Computed properties of SrAgSn3 (I4mm)

This crystal was derived from SrAgGe3 (I4mm; itself a constructed crystal) by replacing Ge by Sn.

How was it computed?
Structure relaxed by r2SCAN in our DFT code. Relaxed separately: PBEsol (our DFT code).

Computing times, on virtual CPUs of a shared AMD EPYC server
Method | k-points | One run
r2SCAN (our DFT code) | 9×9×9 | 1.9 min on 1 CPU
PBEsol (our DFT code) | 9×9×9 | 66 s on 1 CPU
rSCAN (GPAW) | 9×9×9 | not given
HSE06 (our DFT code) | 7×7×7 | 53 s on 6 CPUs
One run is the wall time to compute the 5-atom cell from scratch, at fixed geometry with those k-points, plus any analysis of its bands, orbitals and charges, which differs between methods.

The plasma energy is the unscreened one, from the bands' slopes on the Fermi surface, which was sampled on a fine grid of its own, and not on the k-mesh. It is not the plasmon's energy, which is shifted by transitions between bands. Among metals that have been measured, Drude fits to optical data mostly come within 10% of such values for simple and noble metals. They are up to about 40% lower for transition metals and their compounds, and lower still for strongly correlated ones. The mean over directions is a root mean square, and can be far from the value in any one direction: here the values in the basal plane and along c differ by a factor of up to 2.9. The resistivity is only the part that phonons cause in a perfect, ordered crystal, by the Boltzmann equation with harmonic phonons and no thermal expansion. In tests, half of 74 compounds measured 1.1 to 2 times r2SCAN's value, or 1.2 to 2.1 times PBEsol's, in part from their defects. A quarter measured more, carbides often several times as much, and a few about a third less than was computed. The mean over directions is the inverse of the mean conductivity, and is near a polycrystal's value.

Where are the atoms?
The crystal is tetragonal (I4mm). Its primitive cell in JSON:
{"lattice_angstrom": [[-4.9789, 0.0, 0.0], [0.0, 4.9789, 0.0], [2.4894, -2.4894, -5.6763]], "species": ["Sn", "Sn", "Sn", "Sr", "Ag"], "fractional": [[0.3985, 0.3985, 0.797], [0.75, 0.25, 0.4999], [0.25, 0.75, 0.4999], [0.9989, 0.9989, 0.9977], [0.6358, 0.6358, 0.2715]]}

What is known of its stability?
At 0 K, PBEsol finds almost no stiffness against one strain, though PBEsol in the program VASP finds no imaginary vibration at the zone centre.

What does the calculation predict?
Property | r2SCAN | PBEsol
Formation energy (eV/atom) | −0.334 | −0.381
Volume per atom (Å³) | 28.14 | 27.37
Resistivity from phonons at 300 K (mean over directions), in μΩ cm | n/a | 29.4
Drude plasma energy (mean over directions), in eV | 4.89 | 4.91

It has no band gap in r2SCAN. It has none in HSE06 either. r2SCAN-L in the program VASP has no result, as it failed a test of convergence.